Relaxed structures: Fm-3m ZrO2(111) on P-3m1 SnS2(0001)

1 cell of ZrO2(111) on 1 of SnS2(0001), with [1-10] along [11-20]; the film is strained by +2.0% and +2.0% in the plane and −1.9% along its normal. The learned potential PET-MAD placed the film on the substrate, for up to three pairs of terminations. DFT then relaxed up to 6 Å on each side of the interface, with the rest of the substrate held and the rest of the film rigid, and the same atoms of each slab alone.

The interface (14 O, 8 S, 4 Sn and 7 Zr atoms), relaxed in r2SCAN+rVV10:
33
Lattice="3.6639 0 0 -1.832 3.1731 0 0 0 56" pbc="T T F"
S 1.834 1.06 7.097
Sn 0.002 0.003 8.561
S 0 2.118 10.024
S 1.832 1.058 13.021
Sn 0 0 14.485
S 0 2.115 15.949
S 1.832 1.058 18.95
Sn 0 0 20.413
S 0 2.115 21.877
S 1.809 3.128 24.958
Sn -0.024 2.07 26.419
S 1.808 1.012 27.872
O -0.03 2.063 30.27
Zr 1.802 1.004 30.989
O 1.802 3.12 31.691
O 1.802 1.004 33.099
Zr 1.801 3.119 33.807
O -0.03 2.062 34.507
O 1.801 3.119 35.983
Zr -0.031 2.061 36.688
O 1.801 1.003 37.394
O -0.031 2.061 38.861
Zr 1.801 1.004 39.567
O 1.801 3.118 40.273
O 1.801 1.003 41.74
Zr 1.801 3.119 42.446
O -0.031 2.061 43.152
O 1.802 3.117 44.624
Zr -0.038 2.059 45.324
O 1.802 1.001 46.042
O -0.029 2.059 47.442
Zr 1.798 0.993 48.151
O 1.805 3.12 48.903

The strained slab of Fm-3m ZrO2(111) alone (14 O and 7 Zr atoms), relaxed in r2SCAN+rVV10:
21
Lattice="3.6639 0 0 -1.832 3.1731 0 0 0 32" pbc="T T F"
O -0.034 2.052 6.676
Zr 1.789 0.99 7.421
O 1.796 3.109 8.124
O 1.794 0.993 9.527
Zr 1.794 3.108 10.238
O -0.038 2.051 10.938
O 1.794 3.109 12.415
Zr -0.038 2.051 13.121
O 1.794 0.993 13.827
O -0.038 2.051 15.294
Zr 1.794 0.994 15.999
O 1.794 3.108 16.705
O 1.794 0.993 18.173
Zr 1.794 3.109 18.878
O -0.038 2.051 19.584
O 1.795 3.107 21.057
Zr -0.045 2.05 21.756
O 1.795 0.991 22.474
O -0.036 2.049 23.875
Zr 1.791 0.983 24.584
O 1.798 3.11 25.336
